Relaxed structures from a DFT study of these cases:
- solid Cd(Me)2; molecular crystal, 4 formula units per primitive cell
- gaseous Cd(Me)2; 4 formula units per primitive cell

They can include metastable forms, forms that only their symmetry keeps from distorting, and reference structures, such as a clean host or a free molecule. Many lattices were held, and may come from another functional.

The crystal (CdC2H6), relaxed in rev-vdW-DF2 with the lattice free:
{"group": "P2_1/c", "cell": {"a": 7.235, "b": 7.695, "c": 7.845, "beta": 117.9}, "sites": [["C", "4e", 0.0533, 0.5807, 0.7938], ["C", "4e", 0.4743, 0.1884, 0.1577], ["Cd", "4e", 0.2635, 0.1154, 0.4765], ["H", "4e", 0.0727, 0.7008, 0.877], ["H", "4e", 0.086, 0.6093, 0.6729], ["H", "4e", 0.1086, 0.0331, 0.7644], ["H", "4e", 0.3829, 0.0751, 0.1609], ["H", "4e", 0.4207, 0.647, 0.4004], ["H", "4e", 0.4314, 0.7387, 0.1952]]}

A free molecule (2 C, 1 Cd and 6 H atoms), relaxed in rev-vdW-DF2:
9
pbc="F F F"
H -1.381 0.894 2.16
H -0.653 2.286 1.312
H -2.139 1.53 0.674
H 1.401 -2.246 -0.604
H 2.13 -0.854 -1.452
H 0.643 -1.61 -2.09
Cd 0 0 0
C -1.18 1.332 1.172
C 1.18 -1.332 -1.172
